Relaxed structures from a DFT study of interstitial Mn inside the layer in free-standing monolayer 2H-WSe2

They can include metastable forms and reference structures, such as a clean host or a free molecule. Learned potentials proposed many of the starting structures, and made any amorphous part.

A slab (MnSe72W36, charge +2, net moment 1 μB), relaxed in rev-vdW-DF2:
109
Lattice="19.8263 0 0 -9.9132 17.1701 0 0 0 19" pbc="T T F"
Se 0.003 2.078 7.698
Se -6.459 13.271 7.697
Se 6.432 13.252 7.692
Se 3.318 1.931 7.816
Se 6.621 1.914 7.819
Se 9.916 1.913 7.812
Se 13.213 1.91 7.82
Se 16.519 1.919 7.818
Se -1.67 4.807 7.818
Se 1.671 4.809 7.817
Se 4.968 4.777 7.812
Se 8.267 4.769 7.813
Se 11.563 4.768 7.812
Se 14.861 4.773 7.812
Se -3.302 7.632 7.809
Se -0.003 7.637 7.812
Se 3.296 7.629 7.808
Se 6.609 7.621 7.813
Se 9.913 7.626 7.82
Se 13.216 7.621 7.812
Se 4.918 10.447 7.815
Se -4.932 10.458 7.818
Se -1.648 10.486 7.812
Se 1.637 10.484 7.812
Se 8.245 10.485 7.818
Se 11.574 10.484 7.818
Se -3.26 13.35 7.817
Se -0.005 13.347 7.808
Se 3.246 13.343 7.815
Se -4.929 16.215 7.815
Se -1.64 16.222 7.812
Se 1.644 16.221 7.813
Se 4.942 16.206 7.818
Se 9.894 13.382 7.882
Se -8.253 16.22 7.889
Se 8.275 16.185 7.882
W 3.362 0.032 9.5
W 6.626 0 9.5
W 9.916 0.008 9.499
W 16.484 0.019 9.5
W 0.018 0.41 9.5
W -1.644 2.894 9.5
W 1.653 2.899 9.5
W 4.966 2.876 9.5
W 8.271 2.867 9.499
W 11.562 2.865 9.499
W 14.87 2.869 9.499
W 0 5.74 9.5
W 3.322 5.74 9.5
W 6.618 5.721 9.5
W 9.915 5.718 9.499
W 13.211 5.719 9.499
W 16.505 5.74 9.499
W -1.654 8.583 9.499
W 1.648 8.581 9.499
W 4.944 8.556 9.499
W 8.252 8.58 9.499
W 11.573 8.581 9.499
W 14.876 8.561 9.499
W -6.576 11.437 9.5
W -3.29 11.438 9.499
W -0.005 11.444 9.499
W 3.279 11.432 9.499
W 6.558 11.423 9.5
W 9.912 11.404 9.5
W -7.895 14.118 9.5
W 7.865 14.08 9.501
W -4.923 14.29 9.5
W -1.628 14.314 9.499
W 1.621 14.312 9.499
W 4.911 14.276 9.5
Mn 9.885 15.245 9.501
W 3.296 17.164 9.499
Se 9.894 13.381 11.119
Se -8.252 16.22 11.113
Se 8.274 16.186 11.119
Se 3.318 1.931 11.185
Se 6.621 1.914 11.18
Se 9.916 1.913 11.186
Se 13.213 1.91 11.178
Se 16.519 1.919 11.181
Se -1.67 4.807 11.181
Se 1.671 4.809 11.182
Se 4.969 4.777 11.187
Se 8.267 4.769 11.186
Se 11.563 4.768 11.186
Se 14.861 4.773 11.186
Se -3.302 7.632 11.19
Se -0.003 7.637 11.187
Se 3.296 7.63 11.191
Se 6.609 7.621 11.186
Se 9.913 7.625 11.178
Se 13.216 7.621 11.186
Se 4.918 10.447 11.183
Se -4.932 10.458 11.181
Se -1.648 10.486 11.186
Se 1.637 10.484 11.187
Se 8.245 10.485 11.181
Se 11.575 10.484 11.181
Se -3.26 13.35 11.182
Se -0.005 13.347 11.191
Se 3.245 13.343 11.183
Se -4.929 16.215 11.185
Se -1.639 16.222 11.187
Se 1.644 16.221 11.186
Se 4.942 16.206 11.181
Se 0.003 2.078 11.303
Se -6.458 13.27 11.303
Se 6.431 13.251 11.308

A slab (MnSe72W36, charge +1, net moment 2 μB), relaxed in rev-vdW-DF2:
109
Lattice="19.8263 0 0 -9.9132 17.1701 0 0 0 19" pbc="T T F"
Se 0 2.09 7.703
Se -6.451 13.263 7.704
Se 6.451 13.263 7.704
Se 3.31 1.928 7.818
Se 6.615 1.911 7.821
Se 9.913 1.912 7.815
Se 13.212 1.911 7.821
Se 16.516 1.928 7.818
Se -1.67 4.816 7.817
Se 1.67 4.816 7.817
Se 4.965 4.776 7.814
Se 8.264 4.768 7.815
Se 11.562 4.768 7.815
Se 14.861 4.776 7.814
Se -3.299 7.634 7.81
Se 0 7.642 7.813
Se 3.299 7.634 7.809
Se 6.607 7.621 7.814
Se 9.913 7.625 7.821
Se 13.219 7.621 7.814
Se -4.925 10.454 7.817
Se -1.643 10.488 7.813
Se 1.643 10.488 7.813
Se 4.925 10.454 7.817
Se 8.247 10.478 7.818
Se 11.58 10.477 7.818
Se -3.255 13.347 7.817
Se 0 13.348 7.809
Se 3.255 13.347 7.817
Se -4.936 16.211 7.819
Se -1.642 16.22 7.814
Se 1.642 16.22 7.814
Se 4.936 16.211 7.819
Se 9.913 13.351 7.878
Se -8.258 16.218 7.877
Se 8.259 16.217 7.878
W 3.353 0.028 9.5
W 9.913 0.006 9.5
W 16.474 0.028 9.5
W 0 0.412 9.5
W -1.65 2.912 9.5
W 1.65 2.912 9.5
W 4.96 2.876 9.5
W 8.266 2.865 9.5
W 11.56 2.865 9.5
W 14.867 2.875 9.5
W 0 5.746 9.5
W 3.32 5.744 9.5
W 6.614 5.72 9.5
W 9.913 5.718 9.5
W 13.212 5.72 9.5
W 16.506 5.744 9.5
W -1.651 8.586 9.5
W 1.65 8.586 9.5
W 4.946 8.561 9.5
W 8.25 8.576 9.5
W 11.576 8.575 9.5
W 14.88 8.561 9.5
W -6.564 11.423 9.5
W -3.285 11.435 9.5
W 0 11.445 9.5
W 3.284 11.436 9.5
W 6.564 11.424 9.5
W 9.914 11.39 9.5
W -7.905 14.103 9.5
W 7.904 14.103 9.5
W -4.914 14.281 9.5
W -1.626 14.312 9.5
W 1.626 14.312 9.5
W 4.914 14.281 9.5
Mn 9.913 15.263 9.501
W -3.291 17.166 9.5
W 3.291 17.166 9.5
Se 9.913 13.351 11.123
Se -8.258 16.218 11.123
Se 8.259 16.217 11.123
Se 3.31 1.928 11.182
Se 6.615 1.911 11.179
Se 9.913 1.912 11.185
Se 13.212 1.911 11.179
Se 16.516 1.928 11.182
Se -1.67 4.816 11.183
Se 1.67 4.816 11.183
Se 4.965 4.776 11.186
Se 8.264 4.768 11.185
Se 11.562 4.768 11.185
Se 14.861 4.776 11.186
Se -3.299 7.634 11.191
Se 0 7.642 11.187
Se 3.299 7.634 11.19
Se 6.607 7.621 11.186
Se 9.913 7.625 11.179
Se 13.219 7.621 11.186
Se -4.925 10.454 11.183
Se -1.643 10.487 11.187
Se 1.643 10.487 11.187
Se 4.925 10.454 11.183
Se 8.246 10.478 11.182
Se 11.58 10.477 11.182
Se -3.255 13.347 11.183
Se 0 13.348 11.191
Se 3.255 13.347 11.183
Se -4.936 16.211 11.182
Se -1.642 16.22 11.186
Se 1.642 16.22 11.186
Se 4.936 16.211 11.181
Se 0 2.09 11.297
Se -6.451 13.263 11.297
Se 6.451 13.263 11.296

A slab (MnSe72W36, net moment 3 μB), relaxed in rev-vdW-DF2:
109
Lattice="19.8263 0 0 -9.9132 17.1701 0 0 0 19" pbc="T T F"
Se 0 2.098 7.707
Se -6.443 13.256 7.707
Se 6.443 13.257 7.707
Se 3.303 1.925 7.819
Se 6.609 1.906 7.821
Se 9.913 1.908 7.814
Se 13.217 1.906 7.821
Se 16.523 1.925 7.819
Se -1.667 4.821 7.815
Se 1.668 4.82 7.815
Se 4.963 4.774 7.813
Se 8.263 4.766 7.814
Se 11.563 4.766 7.814
Se 14.864 4.774 7.812
Se -3.297 7.633 7.807
Se 0 7.644 7.809
Se 3.297 7.633 7.806
Se 6.606 7.621 7.813
Se 9.913 7.629 7.821
Se 13.22 7.62 7.813
Se -4.918 10.451 7.815
Se -1.64 10.483 7.809
Se 1.64 10.483 7.809
Se 4.918 10.451 7.815
Se 8.243 10.482 7.819
Se 11.583 10.482 7.819
Se -3.251 13.339 7.815
Se 0 13.344 7.806
Se 3.251 13.339 7.815
Se -4.94 16.203 7.819
Se -1.644 16.216 7.813
Se 1.644 16.216 7.812
Se 4.94 16.203 7.819
Se 9.913 13.345 7.881
Se -8.255 16.218 7.881
Se 8.254 16.218 7.881
W 3.351 0.025 9.5
W 9.913 0.002 9.497
W 16.476 0.025 9.5
W 0 0.408 9.501
W -1.64 2.924 9.499
W 1.64 2.924 9.499
W 4.955 2.875 9.498
W 8.264 2.861 9.497
W 11.562 2.861 9.497
W 14.871 2.874 9.498
W -3.319 5.746 9.498
W 3.319 5.746 9.498
W 6.612 5.719 9.497
W 9.913 5.718 9.497
W 13.214 5.719 9.497
W 0 5.754 9.498
W -4.943 8.558 9.498
W -1.649 8.585 9.497
W 1.649 8.585 9.497
W 4.943 8.558 9.498
W 8.247 8.576 9.498
W 11.579 8.576 9.498
W -6.547 11.423 9.499
W -3.276 11.428 9.498
W 0 11.44 9.497
W 3.276 11.428 9.498
W 6.547 11.423 9.499
W 9.913 11.39 9.5
W -7.906 14.1 9.501
W 7.905 14.102 9.501
W -4.907 14.263 9.499
W -1.624 14.307 9.497
W 1.624 14.307 9.497
W 4.907 14.263 9.499
Mn 9.914 15.26 9.5
W -3.292 17.159 9.498
W 3.292 17.16 9.498
Se 9.913 13.344 11.12
Se -8.254 16.218 11.119
Se 8.254 16.219 11.12
Se 3.304 1.927 11.179
Se 6.61 1.906 11.174
Se 9.913 1.909 11.18
Se 13.216 1.906 11.174
Se 16.522 1.927 11.179
Se -1.668 4.822 11.181
Se 1.668 4.822 11.182
Se 4.963 4.774 11.182
Se 8.264 4.766 11.18
Se 11.563 4.766 11.18
Se 14.863 4.774 11.182
Se -3.297 7.633 11.188
Se 0 7.644 11.186
Se 3.297 7.633 11.188
Se 6.606 7.62 11.182
Se 9.913 7.628 11.174
Se 13.22 7.62 11.182
Se -4.917 10.45 11.182
Se -1.639 10.483 11.186
Se 1.639 10.483 11.186
Se 4.917 10.45 11.181
Se 8.243 10.48 11.179
Se 11.584 10.48 11.179
Se -3.249 13.338 11.182
Se 0 13.344 11.188
Se 3.249 13.338 11.182
Se -4.938 16.204 11.179
Se -1.643 16.216 11.182
Se 1.643 16.216 11.182
Se 4.938 16.203 11.179
Se 0 2.1 11.293
Se -6.441 13.255 11.293
Se 6.441 13.255 11.293

A slab (MnSe72W36, charge -1, net moment 2 μB), relaxed in rev-vdW-DF2:
109
Lattice="19.8263 0 0 -9.9132 17.1701 0 0 0 19" pbc="T T F"
Se -8.24 16.71 7.514
Se -0.045 2.221 7.78
Se 9.883 13.145 7.846
Se 6.5 13.265 7.844
Se 8.223 16.258 7.818
Se 16.508 1.97 7.927
Se 3.326 2.055 7.89
Se -6.52 13.202 7.914
Se -4.945 16.172 7.892
Se -1.648 16.206 7.946
Se 4.934 16.213 7.918
Se 6.61 1.915 7.953
Se 9.911 1.911 7.972
Se 13.211 1.919 7.968
Se 4.968 4.817 7.971
Se 8.263 4.771 7.996
Se 11.565 4.768 8.005
Se 14.862 4.796 7.993
Se -1.68 4.879 7.973
Se 1.662 4.896 7.95
Se 6.608 7.62 7.999
Se 9.921 7.606 8.019
Se 13.226 7.61 8.028
Se -3.301 7.65 8.009
Se -0.003 7.681 7.992
Se 3.306 7.667 7.987
Se -4.921 10.432 8.01
Se 8.254 10.426 7.992
Se 11.611 10.421 8.031
Se -1.645 10.491 7.998
Se 1.647 10.498 7.981
Se 4.941 10.464 7.977
Se -3.283 13.319 7.98
Se 0.001 13.342 7.962
Se 3.274 13.341 7.952
Se 1.642 16.216 7.953
Mn 10.264 15.27 8.755
W -0.001 0.384 9.427
W 3.31 0.065 9.457
W 8.1 14.178 9.514
W 16.515 0.026 9.56
W 4.955 2.896 9.624
W 14.872 2.874 9.644
W -1.653 2.95 9.614
W 1.62 2.964 9.577
W 6.587 11.441 9.639
W -4.972 14.262 9.625
W -1.635 14.308 9.639
W 1.643 14.311 9.638
W 4.956 14.286 9.6
W -3.323 17.15 9.604
W -0.008 17.165 9.639
W 3.305 17.162 9.624
W 8.254 2.85 9.654
W 11.562 2.849 9.663
W 6.607 5.72 9.679
W 9.91 5.702 9.692
W 13.219 5.705 9.697
W -3.317 5.754 9.685
W -0.001 5.78 9.663
W 3.316 5.766 9.662
W 8.25 8.548 9.69
W 11.574 8.54 9.714
W -4.938 8.557 9.712
W -1.645 8.601 9.693
W 1.655 8.608 9.678
W 4.956 8.582 9.678
W -6.535 11.372 9.715
W -3.289 11.424 9.685
W 3.299 11.448 9.653
W 9.911 11.359 9.675
W 0.007 11.455 9.668
W 11.745 13.918 9.691
Se -8.318 16.174 10.967
Se 8.353 16.233 11.078
Se 3.263 1.893 11.226
Se -5.045 16.234 11.231
Se 6.578 1.879 11.301
Se 9.903 1.887 11.334
Se 13.231 1.886 11.321
Se 16.546 1.892 11.281
Se 0.005 2.018 11.32
Se -1.651 4.803 11.342
Se 1.66 4.804 11.324
Se 4.944 4.761 11.344
Se 4.953 10.502 11.34
Se 8.238 10.47 11.35
Se 9.837 13.3 11.273
Se -3.292 13.376 11.317
Se 0.006 13.372 11.336
Se 3.31 13.375 11.31
Se 6.575 13.35 11.335
Se -1.68 16.22 11.309
Se 1.657 16.219 11.315
Se 5 16.218 11.27
Se 8.248 4.738 11.357
Se 11.562 4.736 11.367
Se 14.878 4.747 11.363
Se -3.282 7.629 11.389
Se 3.304 7.65 11.362
Se 6.595 7.616 11.371
Se 9.901 7.6 11.383
Se 13.227 7.596 11.394
Se 0.012 7.656 11.368
Se -4.901 10.446 11.403
Se -1.63 10.51 11.37
Se 1.661 10.516 11.354
Se 11.573 10.455 11.379
Se -6.459 13.265 11.486

A slab (MnSe72W36, charge -2, net moment 1 μB), relaxed in rev-vdW-DF2:
109
Lattice="19.8263 0 0 -9.9132 17.1701 0 0 0 19" pbc="T T F"
Se 9.578 13.058 7.51
Se -8.171 16.654 7.512
Se -0.007 2.116 7.727
Se 6.425 13.256 7.727
Se 16.52 1.938 7.821
Se 4.93 16.202 7.821
Se 8.264 16.214 7.757
Se 6.618 1.91 7.91
Se 9.91 1.909 7.904
Se 13.212 1.911 7.874
Se 3.349 2.008 7.87
Se -1.662 4.834 7.871
Se 1.666 4.844 7.875
Se 4.967 4.796 7.909
Se 8.26 4.77 7.919
Se 11.563 4.771 7.903
Se 14.866 4.788 7.881
Se 3.29 7.639 7.905
Se 6.591 7.609 7.909
Se 9.916 7.622 7.91
Se 13.222 7.632 7.908
Se -3.302 7.651 7.899
Se -0.007 7.659 7.899
Se 4.899 10.444 7.875
Se 8.197 10.404 7.87
Se -4.942 10.489 7.934
Se -1.658 10.496 7.916
Se 1.625 10.485 7.899
Se 11.61 10.483 7.909
Se -3.294 13.344 7.934
Se -0.016 13.343 7.899
Se 3.243 13.331 7.871
Se -4.926 16.183 7.909
Se -1.65 16.212 7.908
Se 1.634 16.21 7.881
Se -6.568 13.331 7.954
Mn 10.384 14.99 8.44
W 0.044 0.242 9.36
W 8.074 14.15 9.359
W 3.317 0.054 9.493
W -1.636 2.9 9.511
W 1.628 2.925 9.521
W 14.882 2.864 9.536
W 6.542 11.436 9.521
W 9.873 11.409 9.492
W 4.931 14.276 9.511
W 3.308 17.158 9.536
W 6.615 17.166 9.458
W 6.616 0 9.588
W 9.919 -0.001 9.58
W 4.974 2.897 9.584
W 8.266 2.861 9.593
W 11.572 2.858 9.573
W -3.311 5.741 9.568
W 3.306 5.746 9.588
W 6.606 5.725 9.603
W 9.917 5.719 9.593
W 13.221 5.719 9.58
W -0.001 5.753 9.568
W -4.944 8.569 9.594
W -1.652 8.59 9.594
W 1.642 8.591 9.59
W 4.938 8.572 9.588
W 8.24 8.552 9.584
W 11.569 8.579 9.588
W -6.57 11.434 9.634
W -3.285 11.436 9.617
W -0.004 11.445 9.594
W 3.279 11.433 9.568
W -4.927 14.281 9.634
W -1.632 14.305 9.594
W 1.634 14.305 9.568
W -8.051 14.189 9.774
Se 8.343 16.169 10.988
Se 9.828 13.337 11.125
Se -8.288 16.3 11.126
Se 3.284 1.924 11.206
Se 13.247 1.891 11.223
Se 16.553 1.87 11.174
Se -0.006 1.953 11.22
Se 14.881 4.749 11.243
Se -1.657 4.767 11.228
Se 1.644 4.782 11.248
Se 4.941 10.494 11.247
Se 8.237 10.503 11.206
Se 11.52 10.506 11.243
Se 6.567 13.338 11.219
Se 3.304 13.36 11.228
Se -4.99 16.249 11.243
Se 1.676 16.217 11.243
Se 5.005 16.208 11.174
Se 6.607 1.908 11.269
Se 9.929 1.904 11.262
Se 4.949 4.779 11.28
Se 8.267 4.766 11.276
Se 11.577 4.758 11.262
Se -3.298 7.618 11.273
Se -0.004 7.632 11.272
Se 3.291 7.639 11.277
Se 6.596 7.633 11.28
Se 9.912 7.632 11.269
Se 13.217 7.622 11.268
Se -4.931 10.451 11.293
Se -1.638 10.484 11.289
Se 1.65 10.496 11.272
Se -3.255 13.354 11.293
Se 0.014 13.355 11.273
Se -1.644 16.221 11.269
Se -6.41 13.24 11.49
